Relaxed structures from a DFT study of these cases:
- tricarbonyl(trimethylenemethane)ruthenium adsorbed on a full inhibitor layer of iodoethane (bound by EtI → C2H4* + I* + ½ H2; 2.5 per nm²) on bare Ru(0001)
- the reaction Ru(tmm)(CO)3 → Ru(tmm)(CO)2* + CO* (Ru(tmm)(CO)3 = tricarbonyl(trimethylenemethane)ruthenium) at a full inhibitor layer of iodoethane (bound by EtI → C2H4* + I* + ½ H2; 2.5 per nm²) on bare Ru(0001)
- the reaction Ru(tmm)(CO)3 → C7H5O3Ru* + H* (by C-H scission; Ru(tmm)(CO)3 = tricarbonyl(trimethylenemethane)ruthenium) at a full inhibitor layer of iodoethane (bound by EtI → C2H4* + I* + ½ H2; 2.5 per nm²) on bare Ru(0001)
- tricarbonyl(trimethylenemethane)ruthenium adsorbed on a full inhibitor layer of iodoethane (bound by EtI → C2H4* + I* + ½ H2; 2.5 per nm²), less one molecule per cell, on bare Ru(0001)
- the reaction Ru(tmm)(CO)3 → Ru(tmm)(CO)2* + CO* (Ru(tmm)(CO)3 = tricarbonyl(trimethylenemethane)ruthenium) at a full inhibitor layer of iodoethane (bound by EtI → C2H4* + I* + ½ H2; 2.5 per nm²), less one molecule per cell, on bare Ru(0001)

They can include metastable forms and reference structures, such as a clean host or a free molecule. Learned potentials proposed many of the starting structures, and made any amorphous part.

A slab (C15H22I4O3Ru101), relaxed in r2SCAN+rVV10 with the first 50 atoms held:
145
Lattice="13.485 0 0 -6.7425 11.6784 0 0 0 27.5" pbc="T T F"
Ru 0 1.557 6
Ru 2.697 1.557 6
Ru 5.394 1.557 6
Ru 8.091 1.557 6
Ru 10.788 1.557 6
Ru -1.349 3.893 6
Ru 1.348 3.893 6
Ru 4.045 3.893 6
Ru 6.742 3.893 6
Ru 9.439 3.893 6
Ru -2.697 6.229 6
Ru 0 6.229 6
Ru 2.697 6.229 6
Ru 5.394 6.229 6
Ru 8.091 6.229 6
Ru -4.046 8.564 6
Ru -1.349 8.564 6
Ru 1.348 8.564 6
Ru 4.045 8.564 6
Ru 6.742 8.564 6
Ru -5.394 10.9 6
Ru -2.697 10.9 6
Ru 0 10.9 6
Ru 2.697 10.9 6
Ru 5.394 10.9 6
Ru 1.348 0.779 8.126
Ru 4.045 0.779 8.126
Ru 6.742 0.779 8.126
Ru 9.439 0.779 8.126
Ru 12.136 0.779 8.126
Ru 0 3.114 8.126
Ru 2.697 3.114 8.126
Ru 5.394 3.114 8.126
Ru 8.091 3.114 8.126
Ru 10.788 3.114 8.126
Ru -1.349 5.45 8.126
Ru 1.348 5.45 8.126
Ru 4.045 5.45 8.126
Ru 6.742 5.45 8.126
Ru 9.439 5.45 8.126
Ru -2.697 7.786 8.126
Ru 0 7.786 8.126
Ru 2.697 7.786 8.126
Ru 5.394 7.786 8.126
Ru 8.091 7.786 8.126
Ru -4.046 10.121 8.126
Ru -1.349 10.121 8.126
Ru 1.348 10.121 8.126
Ru 4.045 10.121 8.126
Ru 6.742 10.121 8.126
Ru 0.006 1.562 10.246
Ru 1.338 3.897 10.211
Ru -2.689 10.903 10.218
Ru 2.709 10.904 10.205
Ru 5.399 10.89 10.249
Ru 8.103 1.545 10.261
Ru 2.703 1.562 10.268
Ru 5.385 1.558 10.256
Ru 10.789 1.559 10.251
Ru -1.359 3.868 10.255
Ru 4.034 3.879 10.265
Ru 6.736 3.894 10.256
Ru 9.454 3.888 10.263
Ru -2.7 6.219 10.252
Ru 0.005 6.228 10.254
Ru 2.688 6.217 10.254
Ru 5.397 6.221 10.251
Ru 8.094 6.227 10.251
Ru -4.053 8.576 10.268
Ru -1.346 8.571 10.255
Ru 1.348 8.578 10.255
Ru 4.044 8.568 10.256
Ru 6.748 8.567 10.259
Ru -5.387 10.885 10.256
Ru 0.017 10.884 10.262
Ru 1.334 0.754 12.29
Ru 4.027 0.759 12.296
Ru 6.74 0.783 12.282
Ru 9.456 0.775 12.302
Ru 0 3.125 12.302
Ru 5.391 3.097 12.3
Ru 8.103 3.09 12.298
Ru 10.797 3.095 12.297
Ru -1.358 5.437 12.298
Ru 1.35 5.422 12.293
Ru 9.437 5.43 12.314
Ru 4.057 5.454 12.289
Ru 6.76 5.455 12.3
Ru -2.678 7.769 12.281
Ru 0.007 7.773 12.287
Ru 2.699 7.762 12.287
Ru 5.38 7.794 12.294
Ru 8.084 7.783 12.309
Ru -1.359 10.126 12.294
Ru 4.027 10.119 12.293
Ru 6.735 10.118 12.304
Ru 12.158 0.78 12.394
Ru 2.701 3.099 12.418
Ru -4.036 10.11 12.435
Ru 1.331 10.11 12.403
C 13.394 0.093 14.081
C 1.472 3.83 14.077
C -2.77 10.808 14.08
C 2.561 10.804 14.055
H 9.366 0.211 14.325
H 0.896 0.573 14.318
H 0.495 3.352 14.347
H 1.418 4.924 14.324
H -1.768 10.342 14.297
H 3.536 10.3 14.301
H 4.007 0.21 14.364
H 6.682 10.694 14.373
C 12.229 0.835 14.518
C 2.666 3.147 14.544
C 1.378 10.114 14.529
I 6.731 2.279 14.578
I 8.086 6.23 14.567
I -1.292 6.998 14.562
I 4.013 7.003 14.568
C -3.914 10.054 14.557
H 12.389 1.823 14.929
H 11.448 0.286 15.032
H 2.533 2.185 15.031
H 3.453 3.754 14.98
H -3.723 9.068 14.968
H 1.507 9.131 14.968
H 0.609 10.719 14.999
H -4.692 10.6 15.082
H 9.88 3.184 15.357
H -1.907 3.879 15.393
C 10.673 3.64 15.942
C 10.331 4.443 17.075
O 9.58 0.064 17.257
H 8.369 3.542 17.276
O 0.398 1.774 17.377
H -1.114 5.121 17.367
C 10.135 1.028 17.531
C -0.681 2.086 17.606
C 9.196 3.988 17.815
Ru 11.015 2.676 17.935
C -2.045 4.877 17.866
H 8.949 4.48 18.749
H -2.237 5.394 18.798
C 11.043 2.481 19.841
O 11.045 2.396 20.981

A slab (C15H22I4O3Ru101), relaxed in r2SCAN+rVV10 with the first 50 atoms held:
145
Lattice="13.485 0 0 -6.7425 11.6784 0 0 0 27.5" pbc="T T F"
Ru 0 1.557 6
Ru 2.697 1.557 6
Ru 5.394 1.557 6
Ru 8.091 1.557 6
Ru 10.788 1.557 6
Ru -1.349 3.893 6
Ru 1.348 3.893 6
Ru 4.045 3.893 6
Ru 6.742 3.893 6
Ru 9.439 3.893 6
Ru -2.697 6.229 6
Ru 0 6.229 6
Ru 2.697 6.229 6
Ru 5.394 6.229 6
Ru 8.091 6.229 6
Ru -4.046 8.564 6
Ru -1.349 8.564 6
Ru 1.348 8.564 6
Ru 4.045 8.564 6
Ru 6.742 8.564 6
Ru -5.394 10.9 6
Ru -2.697 10.9 6
Ru 0 10.9 6
Ru 2.697 10.9 6
Ru 5.394 10.9 6
Ru 1.348 0.779 8.126
Ru 4.045 0.779 8.126
Ru 6.742 0.779 8.126
Ru 9.439 0.779 8.126
Ru 12.136 0.779 8.126
Ru 0 3.114 8.126
Ru 2.697 3.114 8.126
Ru 5.394 3.114 8.126
Ru 8.091 3.114 8.126
Ru 10.788 3.114 8.126
Ru -1.349 5.45 8.126
Ru 1.348 5.45 8.126
Ru 4.045 5.45 8.126
Ru 6.742 5.45 8.126
Ru 9.439 5.45 8.126
Ru -2.697 7.786 8.126
Ru 0 7.786 8.126
Ru 2.697 7.786 8.126
Ru 5.394 7.786 8.126
Ru 8.091 7.786 8.126
Ru -4.046 10.121 8.126
Ru -1.349 10.121 8.126
Ru 1.348 10.121 8.126
Ru 4.045 10.121 8.126
Ru 6.742 10.121 8.126
Ru 0.005 1.562 10.248
Ru 1.337 3.897 10.211
Ru 8.094 6.227 10.25
Ru -2.689 10.903 10.218
Ru 2.71 10.905 10.206
Ru 5.4 10.89 10.248
Ru 8.103 1.545 10.259
Ru 2.703 1.562 10.267
Ru 5.385 1.558 10.255
Ru 10.79 1.559 10.253
Ru -1.36 3.868 10.257
Ru 4.033 3.88 10.263
Ru 6.735 3.894 10.255
Ru 9.454 3.887 10.265
Ru -2.7 6.219 10.253
Ru 0.005 6.229 10.254
Ru 2.689 6.218 10.254
Ru 5.397 6.222 10.251
Ru -4.052 8.576 10.268
Ru -1.346 8.57 10.255
Ru 1.349 8.579 10.257
Ru 4.044 8.569 10.256
Ru 6.748 8.567 10.259
Ru -5.387 10.884 10.255
Ru 0.018 10.882 10.262
Ru 1.336 0.753 12.29
Ru 4.027 0.758 12.294
Ru 6.739 0.783 12.281
Ru 9.457 0.775 12.301
Ru 0.002 3.126 12.301
Ru 5.388 3.097 12.297
Ru 8.099 3.089 12.297
Ru 10.796 3.094 12.301
Ru -1.356 5.437 12.299
Ru 1.351 5.423 12.292
Ru 9.436 5.431 12.313
Ru 4.056 5.454 12.288
Ru 6.759 5.455 12.299
Ru -2.678 7.768 12.282
Ru 0.009 7.773 12.287
Ru 2.701 7.764 12.288
Ru 5.38 7.795 12.293
Ru 8.084 7.783 12.308
Ru -1.359 10.126 12.294
Ru 4.028 10.122 12.293
Ru 6.734 10.117 12.303
Ru 12.16 0.784 12.399
Ru 2.699 3.1 12.418
Ru -4.034 10.108 12.435
Ru 1.335 10.112 12.409
C 13.403 0.093 14.08
C 1.477 3.834 14.085
C -2.772 10.8 14.087
C 2.561 10.809 14.071
H 9.366 0.217 14.335
H 0.916 0.561 14.3
H 1.429 4.926 14.331
H -1.769 10.336 14.301
H 3.536 10.307 14.315
H 4.002 0.2 14.374
H 0.5 3.364 14.358
H 6.68 10.697 14.377
C 12.259 0.863 14.527
C 2.673 3.148 14.544
C 1.375 10.116 14.535
I 6.7 2.266 14.571
I 8.079 6.23 14.561
I -1.278 6.992 14.566
I 4.015 7.001 14.567
C -3.912 10.039 14.558
H -1.036 1.851 14.93
H 2.543 2.182 15.024
H 3.464 3.75 14.978
H -3.717 9.053 14.968
H 1.502 9.131 14.971
H 0.598 10.718 14.997
H 11.468 0.338 15.053
H -4.696 10.577 15.081
H 9.553 3.086 15.329
H 10.936 4.292 15.306
C 10.387 3.537 15.856
C 11.055 2.79 16.874
H -0.865 4.275 17.098
H 9.377 1.446 17.157
C 10.212 1.933 17.648
C -1.45 3.522 17.615
O 6.855 4.143 17.739
O -3.206 7.154 17.682
C 7.996 4.147 17.825
C -3.351 6.024 17.79
Ru 9.903 4.134 17.971
H 10.63 1.418 18.504
H -0.978 3.053 18.47
C 9.974 4.09 19.881
O 10.044 4.033 21.021

A slab (C15H22I4O3Ru101), relaxed in r2SCAN+rVV10 with the first 50 atoms held:
145
Lattice="13.485 0 0 -6.7425 11.6784 0 0 0 27.5" pbc="T T F"
Ru 0 1.557 6
Ru 2.697 1.557 6
Ru 5.394 1.557 6
Ru 8.091 1.557 6
Ru 10.788 1.557 6
Ru -1.349 3.893 6
Ru 1.348 3.893 6
Ru 4.045 3.893 6
Ru 6.742 3.893 6
Ru 9.439 3.893 6
Ru -2.697 6.229 6
Ru 0 6.229 6
Ru 2.697 6.229 6
Ru 5.394 6.229 6
Ru 8.091 6.229 6
Ru -4.046 8.564 6
Ru -1.349 8.564 6
Ru 1.348 8.564 6
Ru 4.045 8.564 6
Ru 6.742 8.564 6
Ru -5.394 10.9 6
Ru -2.697 10.9 6
Ru 0 10.9 6
Ru 2.697 10.9 6
Ru 5.394 10.9 6
Ru 1.348 0.779 8.126
Ru 4.045 0.779 8.126
Ru 6.742 0.779 8.126
Ru 9.439 0.779 8.126
Ru 12.136 0.779 8.126
Ru 0 3.114 8.126
Ru 2.697 3.114 8.126
Ru 5.394 3.114 8.126
Ru 8.091 3.114 8.126
Ru 10.788 3.114 8.126
Ru -1.349 5.45 8.126
Ru 1.348 5.45 8.126
Ru 4.045 5.45 8.126
Ru 6.742 5.45 8.126
Ru 9.439 5.45 8.126
Ru -2.697 7.786 8.126
Ru 0 7.786 8.126
Ru 2.697 7.786 8.126
Ru 5.394 7.786 8.126
Ru 8.091 7.786 8.126
Ru -4.046 10.121 8.126
Ru -1.349 10.121 8.126
Ru 1.348 10.121 8.126
Ru 4.045 10.121 8.126
Ru 6.742 10.121 8.126
Ru 5.393 1.56 10.24
Ru 1.336 3.893 10.214
Ru 4.03 3.883 10.237
Ru 9.44 3.898 10.248
Ru 0.003 6.232 10.248
Ru 2.693 6.227 10.242
Ru 5.402 6.219 10.238
Ru -4.044 8.581 10.247
Ru 1.351 8.569 10.234
Ru 4.034 8.565 10.232
Ru -2.69 10.9 10.216
Ru 2.679 10.896 10.247
Ru 5.395 10.908 10.236
Ru -0.012 1.565 10.253
Ru 2.696 1.567 10.259
Ru 8.106 1.563 10.262
Ru 10.787 1.559 10.265
Ru -1.34 3.874 10.261
Ru 6.753 3.898 10.255
Ru -2.704 6.207 10.262
Ru 8.101 6.217 10.251
Ru -1.334 8.576 10.258
Ru 6.75 8.584 10.252
Ru -5.391 10.884 10.272
Ru 0.013 10.894 10.254
Ru 9.445 0.728 12.306
Ru 1.344 0.767 12.299
Ru 4.042 0.776 12.276
Ru 6.732 0.787 12.274
Ru 5.386 3.108 12.264
Ru 10.866 3.064 12.34
Ru 1.356 5.438 12.282
Ru -1.318 5.458 12.304
Ru 4.066 5.455 12.258
Ru 6.75 5.473 12.298
Ru -2.675 7.771 12.279
Ru 0.014 7.777 12.28
Ru 2.696 7.772 12.28
Ru 5.378 7.76 12.252
Ru 8.1 7.787 12.277
Ru -1.345 10.121 12.3
Ru 4.051 10.115 12.271
Ru 12.07 0.777 12.432
Ru 2.733 3.11 12.369
Ru 8.058 3.08 12.406
Ru 9.435 5.473 12.422
Ru -4.032 10.123 12.407
Ru 1.372 10.14 12.419
Ru 6.746 10.079 12.398
Ru -0.002 3.151 12.46
C 9.558 3.776 13.627
C -0.253 1.663 13.908
C -2.677 10.882 13.991
C 1.639 4.012 14.078
C 5.328 10.526 14.113
H 4.139 0.302 14.249
H 4.359 9.954 14.219
H -1.678 10.389 14.235
O 0.768 1.013 14.314
H 1.664 5.126 14.259
C 1.528 11.195 14.324
H 9.19 0.097 14.5
C 2.823 3.287 14.485
H 0.685 3.65 14.487
I -1.339 7.008 14.541
C 6.493 9.802 14.519
C -3.837 10.228 14.538
H 5.215 11.519 14.537
H 7.381 0.05 14.634
I 6.506 2.621 14.635
I 8.035 6.437 14.592
I 4.057 6.897 14.566
C 1.554 9.792 14.556
H 6.381 8.768 14.811
O 9.746 3.675 14.854
H 3.665 3.859 14.854
H 2.471 9.309 14.863
H 2.668 2.337 14.986
Ru 11.72 2.652 15.002
H -3.719 9.254 15.001
H 0.664 9.327 14.965
H -4.56 10.884 15.005
H 7.213 10.358 15.102
C 10.941 1.327 15.924
H 0.836 2.234 16.149
C -0.162 2.466 16.501
H -2.384 4.864 16.523
O 10.475 0.478 16.562
C -1.912 3.913 16.762
C -0.457 3.853 16.865
H 1.483 4.705 16.906
C 0.414 4.875 16.965
H -0.499 1.732 17.231
H 0.074 5.886 17.154
H 11.026 3.362 17.525

A slab (C15H22I4O3Ru101), relaxed in r2SCAN+rVV10 with the first 50 atoms held:
145
Lattice="13.485 0 0 -6.7425 11.6784 0 0 0 27.5" pbc="T T F"
Ru 0 1.557 6
Ru 2.697 1.557 6
Ru 5.394 1.557 6
Ru 8.091 1.557 6
Ru 10.788 1.557 6
Ru -1.349 3.893 6
Ru 1.348 3.893 6
Ru 4.045 3.893 6
Ru 6.742 3.893 6
Ru 9.439 3.893 6
Ru -2.697 6.229 6
Ru 0 6.229 6
Ru 2.697 6.229 6
Ru 5.394 6.229 6
Ru 8.091 6.229 6
Ru -4.046 8.564 6
Ru -1.349 8.564 6
Ru 1.348 8.564 6
Ru 4.045 8.564 6
Ru 6.742 8.564 6
Ru -5.394 10.9 6
Ru -2.697 10.9 6
Ru 0 10.9 6
Ru 2.697 10.9 6
Ru 5.394 10.9 6
Ru 1.348 0.779 8.126
Ru 4.045 0.779 8.126
Ru 6.742 0.779 8.126
Ru 9.439 0.779 8.126
Ru 12.136 0.779 8.126
Ru 0 3.114 8.126
Ru 2.697 3.114 8.126
Ru 5.394 3.114 8.126
Ru 8.091 3.114 8.126
Ru 10.788 3.114 8.126
Ru -1.349 5.45 8.126
Ru 1.348 5.45 8.126
Ru 4.045 5.45 8.126
Ru 6.742 5.45 8.126
Ru 9.439 5.45 8.126
Ru -2.697 7.786 8.126
Ru 0 7.786 8.126
Ru 2.697 7.786 8.126
Ru 5.394 7.786 8.126
Ru 8.091 7.786 8.126
Ru -4.046 10.121 8.126
Ru -1.349 10.121 8.126
Ru 1.348 10.121 8.126
Ru 4.045 10.121 8.126
Ru 6.742 10.121 8.126
Ru -0.018 1.57 10.244
Ru 5.391 1.559 10.238
Ru 10.804 1.551 10.246
Ru 1.336 3.892 10.22
Ru 4.028 3.884 10.242
Ru 2.69 6.227 10.249
Ru 5.401 6.22 10.235
Ru 8.099 6.222 10.23
Ru -4.037 8.574 10.24
Ru 4.034 8.559 10.231
Ru 6.749 8.58 10.225
Ru -5.385 10.89 10.237
Ru -2.685 10.901 10.217
Ru 0.012 10.888 10.234
Ru 5.399 10.922 10.249
Ru 2.707 1.574 10.251
Ru 8.104 1.552 10.251
Ru -1.348 3.851 10.269
Ru 6.743 3.905 10.252
Ru 9.455 3.906 10.268
Ru -2.704 6.199 10.26
Ru 0.002 6.221 10.257
Ru -1.333 8.576 10.254
Ru 1.355 8.573 10.266
Ru 2.675 10.887 10.267
Ru 5.392 7.781 12.245
Ru 9.388 0.746 12.298
Ru 1.383 0.757 12.268
Ru 4.038 0.78 12.27
Ru 6.738 0.785 12.267
Ru 5.385 3.099 12.265
Ru 8.041 3.106 12.309
Ru -1.319 5.424 12.309
Ru 1.351 5.42 12.289
Ru 4.077 5.46 12.255
Ru 6.754 5.473 12.291
Ru -2.666 7.77 12.278
Ru -0.001 7.759 12.279
Ru 2.705 7.762 12.29
Ru 8.097 7.793 12.252
Ru -1.348 10.142 12.275
Ru 4.052 10.113 12.266
Ru 6.759 10.087 12.306
Ru -0.004 3.079 12.405
Ru 2.735 3.139 12.403
Ru -4.033 10.1 12.387
Ru 10.811 3.088 12.503
Ru 9.423 5.487 12.454
Ru 1.353 10.068 12.488
Ru 12.116 0.684 12.68
C 0.127 1.504 13.941
C 10.648 1.548 13.948
C 9.7 4.02 13.854
H 4.279 9.972 14.107
C -2.822 10.914 14.05
C 1.821 4.079 14.232
C 5.108 10.755 14.222
H 3.843 0.322 14.31
H 1.858 5.191 14.319
H -1.807 10.548 14.282
O 1.199 0.972 14.353
O 9.618 0.975 14.397
C 6.385 10.071 14.399
C 3.027 3.37 14.53
C -3.886 10.075 14.526
I 6.595 2.394 14.551
H 0.89 3.693 14.631
I 7.956 6.548 14.567
I 4.139 6.933 14.564
I -1.292 7.037 14.554
C 1.814 9.686 14.628
C 0.582 10.346 14.563
H 3.918 3.929 14.784
H 6.343 9.056 14.79
H -0.297 9.756 14.787
H 0.528 11.39 14.835
Ru -1.31 2.426 14.852
H 1.818 8.631 14.865
H -3.612 9.112 14.942
H 7.096 10.681 14.941
H 2.922 2.419 15.041
O 9.485 3.975 15.028
H 2.67 10.252 14.963
H -4.72 10.56 15.003
H 4.727 11.352 15.051
C -1.224 4.041 16.369
H -2.131 4.631 16.384
H -0.287 4.588 16.379
C -0.076 1.948 16.636
H 0.891 2.436 16.593
C 11.042 1.969 16.715
H 10.084 2.469 16.693
H -0.065 0.889 16.864
C -1.246 2.715 16.902
H 11.039 0.915 16.965

A slab (C8H16I4Ru100), relaxed in r2SCAN+rVV10 with the first 50 atoms held:
128
Lattice="13.485 0 0 -6.7425 11.6784 0 0 0 22.5" pbc="T T F"
Ru 0 1.557 6
Ru 2.697 1.557 6
Ru 5.394 1.557 6
Ru 8.091 1.557 6
Ru 10.788 1.557 6
Ru -1.349 3.893 6
Ru 1.348 3.893 6
Ru 4.045 3.893 6
Ru 6.742 3.893 6
Ru 9.439 3.893 6
Ru -2.697 6.229 6
Ru 0 6.229 6
Ru 2.697 6.229 6
Ru 5.394 6.229 6
Ru 8.091 6.229 6
Ru -4.046 8.564 6
Ru -1.349 8.564 6
Ru 1.348 8.564 6
Ru 4.045 8.564 6
Ru 6.742 8.564 6
Ru -5.394 10.9 6
Ru -2.697 10.9 6
Ru 0 10.9 6
Ru 2.697 10.9 6
Ru 5.394 10.9 6
Ru 1.348 0.779 8.126
Ru 4.045 0.779 8.126
Ru 6.742 0.779 8.126
Ru 9.439 0.779 8.126
Ru 12.136 0.779 8.126
Ru 0 3.114 8.126
Ru 2.697 3.114 8.126
Ru 5.394 3.114 8.126
Ru 8.091 3.114 8.126
Ru 10.788 3.114 8.126
Ru -1.349 5.45 8.126
Ru 1.348 5.45 8.126
Ru 4.045 5.45 8.126
Ru 6.742 5.45 8.126
Ru 9.439 5.45 8.126
Ru -2.697 7.786 8.126
Ru 0 7.786 8.126
Ru 2.697 7.786 8.126
Ru 5.394 7.786 8.126
Ru 8.091 7.786 8.126
Ru -4.046 10.121 8.126
Ru -1.349 10.121 8.126
Ru 1.348 10.121 8.126
Ru 4.045 10.121 8.126
Ru 6.742 10.121 8.126
Ru 0.005 1.562 10.247
Ru 10.789 1.557 10.249
Ru 1.339 3.897 10.21
Ru -2.689 10.903 10.218
Ru 2.709 10.904 10.205
Ru 8.103 1.545 10.259
Ru 2.704 1.562 10.268
Ru 5.385 1.558 10.255
Ru -1.359 3.867 10.253
Ru 4.034 3.879 10.264
Ru 6.736 3.894 10.256
Ru 9.455 3.887 10.263
Ru -2.7 6.22 10.252
Ru 0.004 6.228 10.255
Ru 2.689 6.218 10.254
Ru 5.398 6.222 10.251
Ru 8.094 6.227 10.251
Ru -4.052 8.576 10.269
Ru -1.346 8.57 10.256
Ru 1.348 8.578 10.257
Ru 4.044 8.569 10.256
Ru 6.749 8.568 10.262
Ru -5.389 10.884 10.257
Ru 0.017 10.883 10.262
Ru 5.4 10.891 10.25
Ru 1.333 0.756 12.289
Ru 4.027 0.758 12.295
Ru 6.74 0.784 12.281
Ru 9.456 0.774 12.299
Ru 0.002 3.127 12.298
Ru 5.392 3.096 12.299
Ru 8.104 3.089 12.296
Ru 10.797 3.093 12.294
Ru -1.359 5.434 12.297
Ru 1.352 5.424 12.292
Ru 9.438 5.428 12.313
Ru 4.057 5.454 12.288
Ru 6.761 5.455 12.3
Ru -2.677 7.767 12.283
Ru 0.007 7.771 12.289
Ru 2.7 7.764 12.287
Ru 5.381 7.795 12.294
Ru 8.085 7.781 12.31
Ru -1.36 10.126 12.295
Ru 4.029 10.122 12.293
Ru 6.732 10.12 12.304
Ru 12.16 0.786 12.405
Ru 2.702 3.1 12.416
Ru -4.037 10.11 12.434
Ru 1.334 10.11 12.407
C 13.379 0.129 14.1
C 1.477 3.837 14.073
C -2.774 10.805 14.081
C 2.558 10.802 14.069
H 9.359 0.208 14.337
H 0.889 0.601 14.318
H 0.499 3.366 14.344
H 1.426 4.931 14.318
H -1.774 10.336 14.299
H 3.533 10.3 14.313
H 4.006 0.207 14.366
H 6.66 10.734 14.395
C 12.222 0.888 14.536
C 2.671 3.154 14.54
C 1.371 10.106 14.53
I 6.733 2.282 14.569
I 8.092 6.214 14.57
I -1.301 6.967 14.565
I 4.016 7.003 14.567
C -3.92 10.053 14.555
H 12.388 1.88 14.943
H 11.436 0.346 15.05
H 2.541 2.189 15.024
H 3.459 3.76 14.975
H -3.733 9.067 14.966
H 1.499 9.121 14.965
H 0.595 10.708 14.993
H -4.7 10.6 15.076

A slab (C15H22I4O3Ru101), relaxed in r2SCAN+rVV10 with the first 50 atoms held:
145
Lattice="13.485 0 0 -6.7425 11.6784 0 0 0 27.5" pbc="T T F"
Ru 0 1.557 6
Ru 2.697 1.557 6
Ru 5.394 1.557 6
Ru 8.091 1.557 6
Ru 10.788 1.557 6
Ru -1.349 3.893 6
Ru 1.348 3.893 6
Ru 4.045 3.893 6
Ru 6.742 3.893 6
Ru 9.439 3.893 6
Ru -2.697 6.229 6
Ru 0 6.229 6
Ru 2.697 6.229 6
Ru 5.394 6.229 6
Ru 8.091 6.229 6
Ru -4.046 8.564 6
Ru -1.349 8.564 6
Ru 1.348 8.564 6
Ru 4.045 8.564 6
Ru 6.742 8.564 6
Ru -5.394 10.9 6
Ru -2.697 10.9 6
Ru 0 10.9 6
Ru 2.697 10.9 6
Ru 5.394 10.9 6
Ru 1.348 0.779 8.126
Ru 4.045 0.779 8.126
Ru 6.742 0.779 8.126
Ru 9.439 0.779 8.126
Ru 12.136 0.779 8.126
Ru 0 3.114 8.126
Ru 2.697 3.114 8.126
Ru 5.394 3.114 8.126
Ru 8.091 3.114 8.126
Ru 10.788 3.114 8.126
Ru -1.349 5.45 8.126
Ru 1.348 5.45 8.126
Ru 4.045 5.45 8.126
Ru 6.742 5.45 8.126
Ru 9.439 5.45 8.126
Ru -2.697 7.786 8.126
Ru 0 7.786 8.126
Ru 2.697 7.786 8.126
Ru 5.394 7.786 8.126
Ru 8.091 7.786 8.126
Ru -4.046 10.121 8.126
Ru -1.349 10.121 8.126
Ru 1.348 10.121 8.126
Ru 4.045 10.121 8.126
Ru 6.742 10.121 8.126
Ru 0.015 1.561 10.231
Ru -1.363 3.889 10.224
Ru 1.35 3.89 10.237
Ru 5.394 6.221 10.248
Ru 8.088 6.235 10.246
Ru -1.35 8.568 10.246
Ru 6.747 8.566 10.248
Ru -2.69 10.905 10.215
Ru 2.706 10.902 10.202
Ru 8.105 1.545 10.257
Ru 2.701 1.56 10.265
Ru 5.384 1.559 10.252
Ru 10.789 1.553 10.251
Ru 4.034 3.879 10.267
Ru 6.733 3.893 10.254
Ru 9.445 3.893 10.262
Ru -2.693 6.209 10.271
Ru -0.003 6.211 10.285
Ru 2.683 6.21 10.255
Ru -4.055 8.581 10.26
Ru 1.347 8.576 10.252
Ru 4.039 8.567 10.25
Ru -5.384 10.894 10.254
Ru 0.017 10.882 10.257
Ru 5.4 10.889 10.258
Ru 1.334 0.774 12.293
Ru 4.025 0.763 12.286
Ru 6.734 0.778 12.279
Ru 9.454 0.75 12.312
Ru -0.029 3.126 12.276
Ru 5.391 3.095 12.295
Ru 8.082 3.102 12.311
Ru 1.364 5.406 12.304
Ru 4.046 5.464 12.281
Ru 6.76 5.459 12.297
Ru 9.402 5.464 12.313
Ru -2.684 7.784 12.275
Ru 0 7.782 12.278
Ru 2.692 7.756 12.282
Ru 5.377 7.798 12.283
Ru 8.08 7.794 12.298
Ru -1.36 10.129 12.282
Ru 4.013 10.113 12.281
Ru 6.758 10.12 12.301
Ru 12.15 0.721 12.375
Ru 10.788 3.092 12.373
Ru -4.032 10.118 12.438
Ru 1.323 10.108 12.403
Ru 2.733 3.105 12.479
Ru -1.365 5.44 12.454
H 9.549 2.348 13.371
C -1.536 3.783 13.892
H -0.495 3.254 14.033
C 2.502 10.728 14.109
C -2.773 10.826 14.089
C 6.685 11.666 14.073
H 3.45 10.184 14.33
H -1.775 10.363 14.304
H 6.834 10.586 14.333
H 9.333 0.121 14.387
H 4.008 0.225 14.368
H 0.851 0.567 14.37
C 2.027 3.725 14.448
C 12.143 0.524 14.457
C 1.299 10.057 14.535
I 6.741 2.223 14.595
C 3.349 3.233 14.572
H 1.84 4.798 14.596
I 8.029 6.311 14.559
I 4.009 7.058 14.568
I -1.302 7.321 14.577
C -3.92 10.082 14.564
H 1.229 3.096 14.819
H 4.159 3.923 14.771
H 12.094 1.542 14.864
H 1.396 9.06 14.948
H 4.716 11.524 14.947
H 3.486 2.254 15.02
H -3.741 9.096 14.978
H 0.527 10.664 14.996
H -4.69 10.637 15.09
H 9.511 3.671 15.221
C -1.861 4.14 15.27
C 10.316 4.044 15.841
H 0.182 4.412 15.995
C -0.863 4.419 16.272
H 10.028 4.786 16.58
Ru 11.614 2.566 16.875
C 10.29 1.178 17.028
H -1.111 5.183 17.003
O 9.458 0.401 17.176
C -0.303 1.548 17.324
O 0.65 0.966 17.587
C 11.291 3.276 18.568
O 11.112 3.735 19.603
